Relaxed point defects in BiAlO3 (Pcca)

Each is one defect in a periodic cell, named by the atoms that it adds and removes. Nearby atoms may have rearranged, and its site needn't be the most stable one. Unless it was free, the lattice is the bulk crystal's, which may come from another functional.

One O vacancy (Al16Bi16O47, charge +2), loosely relaxed in r2SCAN+rVV10:
79
Lattice="10.625 0 0 5.3125 0 -9.8099 5.3125 10.0981 0" pbc="T T T"
O 15.423 1.248 -9.372
O 10.059 1.277 -9.378
O 10.082 6.341 -9.338
O 15.344 6.298 -9.303
O 13.877 3.61 -9.156
O 8.547 3.668 -9.211
O 13.841 8.72 -9.16
O 19.171 8.693 -9.135
Al 13.932 5.332 -8.9
Bi 11.881 2.46 -8.709
Bi 6.606 2.562 -8.745
Bi 11.818 7.694 -8.675
Bi 17.228 7.518 -8.648
Al 9.252 0.054 -8.391
Al 14.55 0.058 -8.402
Al 9.294 5.06 -8.401
O 7.909 0.742 -7.407
O 7.988 5.751 -7.383
O 10.601 9.581 -7.35
O 13.295 0.74 -7.329
O 10.607 4.496 -7.349
O 13.225 5.754 -7.347
O 15.911 9.629 -7.348
Al 11.969 0.044 -6.332
Al 6.671 0.051 -6.324
Al 11.937 5.056 -6.313
Bi 14.636 7.524 -6.07
Bi 9.368 2.459 -6.008
Bi 14.64 2.562 -5.972
Bi 9.421 7.696 -6.045
Al 7.311 5.332 -5.815
O 7.378 3.608 -5.565
O 12.693 8.692 -5.596
O 18.021 8.711 -5.577
O 12.699 3.665 -5.513
O 11.159 6.337 -5.368
O 16.517 6.289 -5.407
O 5.825 1.246 -5.337
O 11.188 1.268 -5.327
O 8.466 6.132 -4.651
O 8.502 1.214 -4.471
O 3.219 1.286 -4.475
O 13.86 6.323 -4.465
O 10.044 3.629 -4.257
O 15.361 8.688 -4.295
O 4.743 3.648 -4.213
O 9.994 8.654 -4.217
Bi 6.687 2.472 -3.791
Bi 11.994 2.524 -3.775
Bi 12.035 7.545 -3.816
Bi 6.614 7.661 -3.818
Al 4.023 0.044 -3.492
Al 9.324 0.001 -3.48
Al 9.349 5.063 -3.483
Al 14.658 5.091 -3.47
O 5.347 0.669 -2.469
O 10.626 0.671 -2.453
O 10.631 5.787 -2.48
O 7.989 4.598 -2.444
O 13.303 4.586 -2.44
O 5.343 5.791 -2.449
O 7.988 9.626 -2.439
O 13.302 9.55 -2.437
Al 1.308 0.043 -1.411
Al 6.632 0 -1.421
Al 6.61 5.062 -1.433
Al 11.923 5.086 -1.44
Bi 3.943 2.533 -1.131
Bi 9.255 2.48 -1.114
Bi 14.514 7.549 -1.095
Bi 9.324 7.681 -1.1
O 5.899 3.635 -0.66
O 11.196 3.649 -0.704
O 5.935 8.657 -0.698
O 11.199 8.695 -0.614
O 7.441 1.217 -0.423
O 2.096 1.291 -0.426
O 12.695 6.326 -0.436
O 7.468 6.14 -0.256

One Al vacancy (Al15Bi16O48, charge -3), loosely relaxed in r2SCAN+rVV10:
79
Lattice="10.625 0 0 5.3125 0 -9.8099 5.3125 10.0981 0" pbc="T T T"
O 10.247 1.216 -9.497
O 18.962 8.887 -9.513
O 15.386 1.278 -9.237
O 8.604 3.629 -9.212
O 13.864 3.713 -9.233
O 15.354 6.379 -9.232
O 9.984 6.47 -9.205
O 13.832 8.814 -9.239
Bi 11.976 2.523 -8.727
Bi 17.241 7.566 -8.73
Bi 6.721 2.344 -8.565
Bi 11.867 7.754 -8.56
Al 9.378 0.056 -8.47
Al 19.823 10.043 -8.473
Al 9.287 5.051 -8.394
Al 14.598 5.051 -8.332
O 8.239 0.998 -7.552
O 10.321 9.095 -7.544
O 13.225 0.585 -7.421
O 10.639 4.508 -7.389
O 7.913 5.593 -7.412
O 15.964 9.514 -7.405
O 15.896 4.453 -7.292
O 13.284 5.649 -7.311
Al 6.639 5.022 -6.321
Al 11.935 5.072 -6.318
Al 17.259 10.095 -6.337
Bi 9.267 2.479 -6.037
Bi 14.647 2.499 -6.009
Bi 9.326 7.613 -6.038
Bi 14.572 7.595 -6.011
O 5.752 1.409 -5.48
O 7.405 3.686 -5.475
O 11.188 6.408 -5.458
O 12.843 8.684 -5.498
O 18.022 8.777 -5.456
O 11.201 1.315 -5.443
O 12.655 3.754 -5.407
O 16.564 6.343 -5.399
O 8.565 1.332 -4.353
O 10.028 8.761 -4.364
O 15.407 8.765 -4.356
O 3.194 1.335 -4.335
O 4.707 3.721 -4.339
O 10.043 3.712 -4.265
O 8.546 6.381 -4.256
O 13.893 6.381 -4.327
Bi 6.599 2.404 -3.87
Bi 11.997 7.699 -3.875
Bi 11.925 2.551 -3.804
Bi 6.669 7.546 -3.803
Al 4.004 0.011 -3.495
Al 14.62 5.051 -3.462
Al 14.612 10.085 -3.498
Al 9.307 5.05 -3.404
O 5.354 0.575 -2.473
O 10.628 0.579 -2.45
O 13.282 9.51 -2.46
O 13.3 4.463 -2.414
O 5.332 5.633 -2.43
O 10.61 5.656 -2.363
O 8.002 9.513 -2.432
O 8.023 4.446 -2.334
Al 11.95 5.037 -1.397
Al 6.663 5.06 -1.39
Al 6.651 10.097 -1.433
Al 11.968 10.09 -1.364
Bi 3.989 2.534 -1.128
Bi 9.385 2.562 -1.082
Bi 9.206 7.54 -1.082
Bi 14.608 7.57 -1.128
O 7.461 1.372 -0.568
O 11.132 8.725 -0.574
O 2.105 1.321 -0.545
O 5.864 3.741 -0.529
O 11.258 3.691 -0.504
O 7.336 6.411 -0.489
O 12.733 6.363 -0.53
O 5.866 8.784 -0.545

One Al vacancy (Al15Bi16O48, charge -2, atomic moments summing to 0.9 μB), loosely relaxed in r2SCAN+rVV10:
79
Lattice="10.625 0 0 5.3125 0 -9.8099 5.3125 10.0981 0" pbc="T T T"
O 10.273 1.234 -9.496
O 18.976 8.889 -9.515
O 13.877 3.715 -9.275
O 15.378 1.303 -9.247
O 8.584 3.642 -9.234
O 15.343 6.394 -9.204
O 9.998 6.453 -9.154
O 13.826 8.869 -9.201
Bi 12.008 2.522 -8.732
Bi 17.253 7.563 -8.73
Bi 6.681 2.436 -8.623
Al 9.436 0.078 -8.458
Bi 11.876 7.752 -8.526
Al 19.838 10.049 -8.481
Al 9.271 5.033 -8.38
Al 14.582 5.045 -8.34
O 8.372 1.102 -7.471
O 10.336 9.106 -7.54
O 13.241 0.582 -7.414
O 7.897 5.579 -7.416
O 15.987 9.502 -7.397
O 10.557 4.385 -7.314
O 15.89 4.432 -7.301
O 13.228 5.591 -7.339
Al 11.952 0.008 -6.333
Al 6.634 5.012 -6.322
Al 11.901 5.037 -6.306
Bi 9.273 2.497 -5.972
Bi 14.647 2.504 -6.02
Bi 9.285 7.627 -6.038
Bi 14.587 7.565 -6.029
O 12.822 8.644 -5.575
O 5.757 1.412 -5.495
O 11.182 1.36 -5.477
O 7.44 3.67 -5.486
O 11.14 6.392 -5.488
O 12.659 3.75 -5.387
O 16.573 6.33 -5.395
O 18.016 8.816 -5.411
O 4.725 3.72 -4.351
O 13.882 6.366 -4.351
O 10.036 8.778 -4.384
O 15.387 8.764 -4.386
O 3.188 1.344 -4.32
O 8.565 1.333 -4.329
O 10.043 3.724 -4.294
O 8.526 6.403 -4.244
Bi 6.565 2.391 -3.859
Bi 11.995 7.686 -3.92
Bi 11.964 2.558 -3.789
Bi 6.646 7.544 -3.8
Al 4 0.005 -3.489
Al 14.616 5.046 -3.477
Al 14.625 10.07 -3.487
Al 9.279 5.063 -3.413
O 5.368 0.584 -2.49
O 10.65 0.558 -2.456
O 13.284 9.487 -2.474
O 8.005 4.423 -2.353
O 13.284 4.435 -2.443
O 5.317 5.618 -2.427
O 10.601 5.632 -2.379
O 8.02 9.506 -2.404
Al 11.956 5.043 -1.412
Al 6.661 5.062 -1.391
Al 6.661 10.091 -1.41
Al 11.979 10.079 -1.376
Bi 4.006 2.543 -1.118
Bi 9.368 2.56 -1.122
Bi 9.194 7.556 -1.053
Bi 14.639 7.556 -1.102
O 7.467 1.381 -0.601
O 11.134 8.735 -0.565
O 2.117 1.32 -0.52
O 11.252 3.703 -0.505
O 5.862 3.752 -0.51
O 7.337 6.421 -0.505
O 12.74 6.363 -0.545
O 5.87 8.796 -0.505

One Bi vacancy (Al16Bi15O48, charge -3), loosely relaxed in r2SCAN+rVV10:
79
Lattice="10.625 0 0 5.3125 0 -9.8099 5.3125 10.0981 0" pbc="T T T"
O 15.554 0.89 -9.6
O 10.037 6.21 -9.37
O 15.419 6.179 -9.4
O 10.103 1.264 -9.337
O 14.031 3.522 -9.086
O 19.196 8.586 -9.134
O 13.91 8.456 -9.033
Bi 11.887 2.498 -8.858
O 8.541 3.569 -8.815
Bi 11.907 7.416 -8.697
Bi 17.196 7.537 -8.715
Al 9.022 0.063 -8.581
Al 19.935 10.059 -8.446
Al 14.602 5.011 -8.348
Al 9.218 5.064 -8.292
O 13.289 0.655 -7.487
O 15.921 9.512 -7.466
O 13.22 5.709 -7.442
O 10.576 4.588 -7.266
O 7.923 5.823 -7.32
O 10.593 9.554 -7.299
O 8.092 0.576 -7.172
O 15.851 4.573 -7.194
Al 11.937 0.068 -6.473
Al 6.637 0.085 -6.34
Al 6.623 5.133 -6.286
Al 11.956 5.103 -6.315
Bi 9.219 2.55 -6.086
Bi 14.736 2.587 -6.082
Bi 14.635 7.782 -6.067
Bi 9.33 7.663 -5.985
O 11.215 1.418 -5.586
O 12.804 3.795 -5.507
O 16.513 6.535 -5.459
O 18.036 8.871 -5.523
O 5.947 1.427 -5.434
O 7.429 3.839 -5.38
O 11.234 6.45 -5.422
O 12.672 8.839 -5.414
O 3.276 1.392 -4.423
O 4.789 3.807 -4.389
O 10.105 3.805 -4.41
O 13.908 6.535 -4.407
O 15.382 8.924 -4.39
O 8.577 1.46 -4.281
O 8.534 6.471 -4.346
O 10.025 8.809 -4.279
Bi 11.994 2.573 -3.895
Bi 11.998 7.629 -3.783
Bi 6.657 7.75 -3.807
Bi 6.644 2.595 -3.711
Al 14.623 5.151 -3.562
Al 9.25 5.066 -3.523
Al 3.937 0.083 -3.435
Al 9.29 0.095 -3.434
O 13.228 4.65 -2.629
O 5.291 0.661 -2.458
O 7.881 4.508 -2.547
O 5.28 5.771 -2.466
O 13.252 9.539 -2.479
O 7.856 9.617 -2.474
O 10.648 0.642 -2.409
O 10.506 5.694 -2.391
Al 6.564 5.026 -1.474
Al 11.908 5.013 -1.502
Al 6.576 0.017 -1.44
Al 6.534 10.095 -1.203
Bi 9.236 7.463 -1.094
Bi 14.545 7.461 -1.105
Bi 9.575 2.46 -1.01
O 11.539 3.389 -0.96
Bi 3.432 2.495 -0.759
O 5.835 3.627 -0.723
O 5.935 8.494 -0.701
O 11.199 8.646 -0.689
O 7.441 1.232 -0.514
O 12.698 6.245 -0.485
O 7.425 6.178 -0.44
O 2.384 0.723 -0.078

One interstitial O atom (Al16Bi16O49, charge -2), loosely relaxed in r2SCAN+rVV10:
81
Lattice="10.625 0 0 5.3125 0 -9.8099 5.3125 10.0981 0" pbc="T T T"
O 10.191 6.137 -9.716
O 13.878 8.839 -9.349
O 10.049 1.391 -9.198
O 15.379 1.352 -9.201
O 8.564 3.814 -9.214
O 13.871 3.769 -9.232
O 15.375 6.457 -9.187
O 19.294 8.644 -9.249
Bi 11.874 7.523 -8.792
Bi 6.677 2.541 -8.67
Bi 11.992 2.495 -8.653
Bi 17.325 7.611 -8.684
Al 9.297 0.002 -8.396
Al 19.938 10.061 -8.39
Al 14.587 5.115 -8.347
Al 9.496 5.157 -8.305
O 13.26 0.505 -7.388
O 10.616 3.985 -7.358
O 7.987 5.703 -7.39
O 10.611 6.326 -7.354
O 7.953 0.512 -7.342
O 15.921 4.47 -7.345
O 13.229 5.707 -7.347
O 10.606 9.467 -7.342
O 15.919 9.508 -7.344
Al 6.649 5.111 -6.367
Al 11.738 5.157 -6.41
Al 11.934 0 -6.314
Al 11.92 10.059 -6.319
Bi 9.26 2.497 -6.061
Bi 14.571 2.547 -6.042
Bi 14.556 7.613 -6.03
Bi 9.365 7.539 -5.919
O 5.874 1.357 -5.502
O 11.2 1.394 -5.507
O 7.38 3.771 -5.483
O 12.685 3.818 -5.506
O 16.506 6.461 -5.519
O 12.583 8.644 -5.468
O 17.992 8.847 -5.357
O 11.058 6.141 -4.996
O 3.232 1.357 -4.368
O 4.704 3.727 -4.427
O 9.982 3.652 -4.352
O 15.309 8.83 -4.39
O 8.468 1.325 -4.349
O 13.888 6.432 -4.341
O 8.452 6.376 -4.244
O 10.118 8.768 -4.198
Bi 11.943 2.618 -3.866
Bi 6.63 2.578 -3.825
Bi 6.607 7.608 -3.799
Bi 11.962 7.539 -3.684
Al 9.291 0.052 -3.466
Al 9.32 5.046 -3.47
Al 14.61 5.054 -3.523
Al 4 0.046 -3.448
O 5.392 5.57 -2.582
O 10.65 0.682 -2.5
O 5.317 0.686 -2.414
O 7.989 4.354 -2.442
O 13.299 4.52 -2.439
O 7.985 9.535 -2.441
O 13.295 9.536 -2.443
O 10.58 5.573 -2.332
Al 1.329 0.042 -1.452
Al 6.66 0.05 -1.433
Al 6.641 5.04 -1.433
Al 11.97 5.052 -1.371
Bi 14.606 7.542 -1.212
Bi 9.306 2.58 -1.071
Bi 9.33 7.612 -1.097
Bi 3.999 2.619 -1.038
O 5.824 8.767 -0.71
O 5.961 3.648 -0.561
O 7.489 6.373 -0.645
O 12.679 6.438 -0.557
O 7.475 1.323 -0.545
O 2.083 1.357 -0.527
O 11.235 3.727 -0.477
O 11.251 8.832 -0.515

One interstitial O atom (Al16Bi16O49, charge -1, atomic moments summing to 0.9 μB), loosely relaxed in r2SCAN+rVV10:
81
Lattice="10.625 0 0 5.3125 0 -9.8099 5.3125 10.0981 0" pbc="T T T"
O 10.184 6.143 -9.701
O 13.858 8.805 -9.31
O 15.376 1.342 -9.218
O 10.038 1.379 -9.211
O 8.542 3.799 -9.22
O 13.856 3.752 -9.22
O 15.376 6.443 -9.195
O 19.293 8.637 -9.23
Bi 11.886 7.537 -8.81
Bi 6.656 2.528 -8.668
Bi 11.98 2.488 -8.679
Bi 17.304 7.613 -8.677
Al 9.282 0.002 -8.391
Al 19.926 10.07 -8.388
Al 14.574 5.112 -8.348
Al 9.423 5.157 -8.347
O 13.241 0.542 -7.41
O 10.624 4.076 -7.377
O 7.966 5.731 -7.391
O 13.218 5.735 -7.35
O 7.945 0.536 -7.332
O 15.907 4.473 -7.341
O 10.571 6.273 -7.326
O 10.576 9.483 -7.307
O 15.908 9.513 -7.34
Al 6.641 5.102 -6.365
Al 11.786 5.157 -6.362
Al 11.918 10.067 -6.303
Al 17.254 10.094 -6.326
Bi 9.273 2.484 -6.036
Bi 14.589 2.543 -6.044
Bi 14.566 7.619 -6.028
Bi 9.384 7.549 -5.898
O 5.874 1.357 -5.474
O 11.211 1.376 -5.49
O 7.391 3.751 -5.505
O 12.698 3.807 -5.502
O 16.493 6.439 -5.502
O 12.591 8.648 -5.467
O 18.033 8.785 -5.438
O 11.08 6.158 -4.989
O 3.225 1.343 -4.383
O 8.48 1.31 -4.377
O 4.711 3.717 -4.403
O 15.345 8.829 -4.389
O 9.997 3.653 -4.348
O 8.468 6.371 -4.296
O 13.887 6.436 -4.337
O 10.111 8.76 -4.21
Bi 11.952 2.603 -3.855
Bi 6.644 2.582 -3.817
Bi 6.608 7.586 -3.806
Bi 11.993 7.545 -3.673
Al 4.003 0.049 -3.452
Al 9.312 0.054 -3.469
Al 9.338 5.055 -3.477
Al 14.62 5.063 -3.516
O 5.398 5.621 -2.582
O 10.655 0.697 -2.494
O 7.99 4.404 -2.452
O 5.33 0.683 -2.435
O 13.31 4.526 -2.43
O 7.99 9.54 -2.446
O 13.31 9.549 -2.442
O 10.591 5.6 -2.336
Al 1.33 0.04 -1.456
Al 6.659 0.048 -1.437
Al 6.636 5.05 -1.432
Al 11.971 5.053 -1.367
Bi 14.587 7.552 -1.213
Bi 9.304 2.58 -1.075
Bi 9.333 7.603 -1.089
Bi 3.982 2.602 -1.049
O 5.836 8.751 -0.718
O 5.946 3.645 -0.59
O 7.487 6.369 -0.61
O 2.084 1.34 -0.513
O 7.466 1.316 -0.53
O 11.227 3.717 -0.491
O 12.681 6.433 -0.54
O 11.241 8.828 -0.524

One interstitial Al atom (Al17Bi16O48, charge +3), loosely relaxed in r2SCAN+rVV10:
81
Lattice="10.625 0 0 5.3125 0 -9.8099 5.3125 10.0981 0" pbc="T T T"
O 13.951 8.791 -9.36
O 15.371 1.188 -9.313
O 13.897 3.54 -9.204
O 8.473 3.577 -9.211
O 10.121 6.324 -9.152
O 15.323 6.306 -9.192
O 19.18 8.622 -9.246
O 10.086 1.27 -9.145
Al 11.53 5.185 -8.87
Bi 6.596 2.375 -8.703
Bi 17.229 7.502 -8.652
Bi 12.05 2.18 -8.555
Al 8.832 5.171 -8.578
Bi 12.065 8.053 -8.597
Al 14.467 4.984 -8.367
Al 19.836 10.027 -8.416
Al 14.559 10.075 -8.311
O 12.83 5.383 -7.605
O 7.737 0.377 -7.455
O 13.099 0.435 -7.462
O 10.438 4.529 -7.494
O 7.675 5.675 -7.37
O 10.537 9.453 -7.348
O 15.676 4.463 -7.171
O 15.802 9.392 -7.245
Al 6.446 5.061 -6.22
Al 11.772 10.072 -6.162
Al 17.124 10.051 -6.233
Al 11.601 4.964 -6.121
Bi 9.223 2.651 -6.049
Bi 14.574 2.674 -5.985
Bi 9.277 7.659 -6.01
Bi 14.577 7.628 -5.909
O 11.251 1.521 -5.614
O 11.274 6.615 -5.574
O 5.924 1.525 -5.527
O 7.441 3.865 -5.356
O 16.507 6.541 -5.441
O 12.805 3.917 -5.316
O 18.106 8.905 -5.323
O 12.834 8.963 -5.266
O 10.233 4.145 -4.8
O 10.21 9.097 -4.684
O 4.834 3.889 -4.479
O 15.495 8.967 -4.531
O 3.251 1.537 -4.151
O 8.659 1.571 -4.225
O 8.692 6.645 -4.162
O 13.882 6.566 -4.088
Bi 6.632 2.591 -3.797
Bi 11.958 2.581 -3.818
Bi 6.667 7.678 -3.762
Bi 11.933 7.682 -3.787
Al 4.018 0.052 -3.528
Al 9.33 0.065 -3.519
Al 14.598 5.06 -3.451
Al 9.415 5.151 -3.534
O 5.381 0.524 -2.478
O 10.73 0.584 -2.526
O 8.12 4.47 -2.506
O 8.073 9.418 -2.493
O 13.367 4.31 -2.389
O 5.358 5.581 -2.449
O 10.768 5.595 -2.428
O 13.402 9.449 -2.445
Al 6.745 5.014 -1.557
Al 11.992 9.981 -1.467
Al 6.738 10.095 -1.518
Al 12.037 4.926 -1.358
Bi 9.314 2.47 -1.102
Bi 9.34 7.435 -1.109
Bi 14.686 7.536 -1.086
Bi 4.046 2.481 -1.017
O 11.279 8.5 -0.735
O 2.174 1.295 -0.573
O 11.185 3.599 -0.554
O 5.949 8.771 -0.606
O 7.38 1.195 -0.502
O 6.01 3.892 -0.328
O 7.262 6.183 -0.305
O 12.929 6.059 -0.241

One interstitial Bi atom (Al16Bi17O48, charge +3), loosely relaxed in r2SCAN+rVV10:
81
Lattice="10.625 0 0 5.3125 0 -9.8099 5.3125 10.0981 0" pbc="T T T"
O 13.885 8.98 -9.571
O 13.853 3.884 -9.283
O 8.546 3.782 -9.239
O 10.011 6.377 -9.151
O 19.172 8.778 -9.232
O 10.062 1.445 -9.138
O 15.29 1.52 -9.142
O 15.21 6.49 -9.138
Bi 12.122 5.499 -9.032
Bi 6.682 2.542 -8.674
Bi 17.262 7.609 -8.698
Bi 12.044 2.249 -8.644
Bi 12.107 8.488 -8.451
Al 14.769 10.042 -8.477
Al 14.614 0.053 -8.423
Al 9.274 5.037 -8.258
Al 14.913 4.954 -8.315
O 7.908 0.191 -7.474
O 13.186 0.581 -7.455
O 10.801 4.477 -7.366
O 15.987 9.4 -7.393
O 16.195 4.277 -7.349
O 10.621 9.668 -7.291
O 8.062 5.639 -7.18
O 13.55 5.34 -7.089
Al 17.253 10.031 -6.316
Al 6.729 5.012 -6.2
Al 6.69 0.037 -6.119
Al 12.067 4.981 -6.065
Bi 9.299 2.463 -6.011
Bi 9.298 7.513 -5.975
Bi 14.564 7.479 -6.017
Bi 14.595 2.507 -5.948
O 11.222 1.334 -5.521
O 16.455 6.36 -5.502
O 18.05 8.722 -5.488
O 5.854 1.375 -5.432
O 7.473 3.652 -5.364
O 12.612 8.656 -5.426
O 11.127 6.267 -5.33
O 12.821 3.694 -5.17
O 8.445 1.145 -4.523
O 10.123 3.633 -4.469
O 8.489 6.338 -4.363
O 13.714 6.292 -4.414
O 15.322 8.715 -4.424
O 3.2 1.268 -4.346
O 4.789 3.643 -4.348
O 10.044 8.713 -4.316
Bi 6.652 2.444 -3.759
Bi 6.58 7.594 -3.83
Bi 11.926 2.386 -3.734
Bi 11.91 7.528 -3.734
Al 14.484 4.945 -3.576
Al 9.362 4.989 -3.613
Al 14.568 10.014 -3.507
Al 9.289 10.05 -3.457
O 5.224 5.639 -2.685
O 8.045 4.248 -2.643
O 10.6 0.53 -2.523
O 10.627 5.499 -2.465
O 7.948 9.41 -2.463
O 5.296 0.557 -2.431
O 13.31 4.318 -2.356
O 13.282 9.411 -2.431
Al 6.66 5.037 -1.943
Al 1.357 0.066 -1.486
Al 11.977 5.041 -1.4
Al 11.964 10.08 -1.439
O 7.342 6.505 -1.189
Bi 9.342 7.579 -1.218
Bi 3.996 2.641 -1.095
Bi 9.353 2.64 -1.084
Bi 14.652 7.591 -1.027
O 2.058 1.539 -0.767
O 12.686 6.501 -0.67
O 7.426 1.38 -0.635
O 6.036 3.98 -0.608
O 11.165 8.91 -0.385
O 11.139 3.907 -0.298
O 5.803 9.117 -0.343

One interstitial Bi atom (Al16Bi17O48, charge +2, atomic moments summing to 0.9 μB), loosely relaxed in r2SCAN+rVV10:
81
Lattice="10.625 0 0 5.3125 0 -9.8099 5.3125 10.0981 0" pbc="T T T"
O 13.903 8.94 -9.448
O 13.9 3.811 -9.299
O 10.102 1.388 -9.237
O 15.336 1.433 -9.199
O 8.58 3.711 -9.212
O 9.948 6.319 -9.194
O 19.177 8.764 -9.217
O 15.225 6.461 -9.136
Bi 12.043 5.501 -9.023
Bi 12.022 2.298 -8.699
Bi 6.68 2.524 -8.667
Bi 17.245 7.601 -8.685
Bi 12.086 8.368 -8.453
Al 9.382 0.025 -8.401
Al 14.562 0.064 -8.403
Al 14.847 4.95 -8.312
Al 9.204 5.03 -8.248
O 13.135 0.649 -7.481
O 7.974 0.488 -7.36
O 15.947 9.446 -7.375
O 16.112 4.298 -7.319
O 10.677 4.542 -7.272
O 7.96 5.673 -7.234
O 10.521 9.677 -7.245
O 13.463 5.376 -7.131
Al 17.243 10.058 -6.331
Al 6.651 0.049 -6.21
Al 6.683 5.014 -6.204
Al 12.015 4.984 -6.051
Bi 9.315 2.486 -6.01
Bi 9.3 7.526 -5.98
Bi 14.56 7.501 -6.034
Bi 14.627 2.497 -5.941
O 11.207 1.3 -5.455
O 16.438 6.377 -5.49
O 18.053 8.733 -5.53
O 5.869 1.343 -5.379
O 7.46 3.65 -5.4
O 12.624 8.717 -5.44
O 11.132 6.3 -5.291
O 12.802 3.653 -5.245
O 10.178 3.685 -4.463
O 8.537 1.261 -4.397
O 8.467 6.321 -4.393
O 13.71 6.287 -4.449
O 15.308 8.705 -4.411
O 3.213 1.264 -4.33
O 4.786 3.658 -4.345
O 10.029 8.685 -4.286
Bi 6.587 7.6 -3.834
Bi 6.687 2.444 -3.74
Bi 11.948 2.391 -3.734
Bi 11.932 7.571 -3.735
Al 9.391 5.019 -3.612
Al 14.529 4.989 -3.579
Al 14.611 10.037 -3.494
Al 9.322 10.06 -3.445
O 8.085 4.247 -2.663
O 5.289 5.703 -2.734
O 10.664 0.505 -2.523
O 10.641 5.574 -2.465
O 5.348 0.57 -2.446
O 13.335 4.395 -2.375
O 8.014 9.43 -2.408
O 13.323 9.441 -2.422
Al 6.68 5.005 -1.96
Al 1.375 0.025 -1.458
Al 11.982 5.058 -1.411
Al 11.99 10.076 -1.43
O 7.373 6.442 -1.178
Bi 9.339 7.577 -1.191
Bi 4.001 2.613 -1.135
Bi 9.395 2.612 -1.1
Bi 14.627 7.582 -1.038
O 5.975 3.83 -0.794
O 2.042 1.462 -0.671
O 7.473 1.344 -0.606
O 12.683 6.465 -0.603
O 11.204 8.84 -0.462
O 11.178 3.868 -0.363
O 5.844 8.951 -0.426

O in place of one Al atom (Al15Bi16O49, charge +1, atomic moments summing to 1.8 μB), loosely relaxed in r2SCAN+rVV10:
80
Lattice="10.625 0 0 5.3125 0 -9.8099 5.3125 10.0981 0" pbc="T T T"
O 10.357 1.054 -9.726
O 15.478 1.29 -9.294
O 10.099 6.287 -9.279
O 15.343 6.314 -9.304
O 8.701 3.566 -9.23
O 13.889 8.747 -9.176
O 13.839 3.639 -9.133
O 19.153 8.662 -9.071
Al 14.162 0.253 -8.699
Bi 11.889 2.553 -8.736
Bi 11.964 7.579 -8.706
Bi 6.791 2.453 -8.631
Bi 17.212 7.463 -8.636
Al 9.501 0.024 -8.538
Al 9.252 5.021 -8.377
Al 14.516 5.086 -8.35
O 8.498 1.125 -7.546
O 16.092 9.562 -7.464
O 7.9 5.597 -7.381
O 13.149 5.726 -7.387
O 13.21 0.899 -7.328
O 10.542 4.433 -7.272
O 15.814 4.539 -7.265
O 10.279 9.626 -7.301
O 5.98 0.317 -6.778
Al 11.991 0.054 -6.328
Al 6.6 5.041 -6.298
Al 11.899 5.082 -6.283
Bi 9.318 2.467 -5.974
Bi 14.56 2.651 -6.01
Bi 9.338 7.573 -5.968
Bi 14.586 7.616 -5.995
O 5.627 0.934 -5.636
O 7.315 3.555 -5.568
O 12.691 3.687 -5.508
O 12.777 8.635 -5.523
O 18.043 8.79 -5.49
O 11.146 1.317 -5.399
O 11.127 6.322 -5.313
O 16.541 6.326 -5.326
O 3.215 1.363 -4.392
O 13.849 6.308 -4.442
O 8.519 6.371 -4.402
O 8.525 1.357 -4.332
O 10.063 3.701 -4.278
O 10.046 8.723 -4.294
O 15.347 8.768 -4.257
O 4.782 3.687 -4.248
Bi 11.975 2.518 -3.76
Bi 6.649 7.612 -3.802
Bi 12.046 7.675 -3.836
Bi 6.759 2.666 -3.663
Al 4.005 0.031 -3.51
Al 9.308 5.097 -3.497
Al 14.61 5.077 -3.464
Al 9.27 0.029 -3.401
O 7.832 4.476 -2.621
O 5.36 0.687 -2.518
O 13.224 4.479 -2.502
O 7.987 9.614 -2.451
O 10.62 0.707 -2.392
O 5.232 5.746 -2.376
O 13.241 9.63 -2.355
O 10.508 5.639 -2.32
Al 1.327 -0.001 -1.4
Al 11.926 5.044 -1.415
Al 6.583 5.081 -1.442
Al 6.536 0.05 -1.281
Bi 3.968 2.444 -1.224
Bi 9.309 7.552 -1.108
Bi 9.425 2.542 -1.031
Bi 14.551 7.54 -1.035
O 6.001 3.523 -0.815
O 11.287 3.617 -0.572
O 11.226 8.623 -0.594
O 5.899 8.691 -0.627
O 7.422 6.291 -0.471
O 2.169 1.236 -0.434
O 12.745 6.248 -0.421
O 7.646 1.052 -0.183
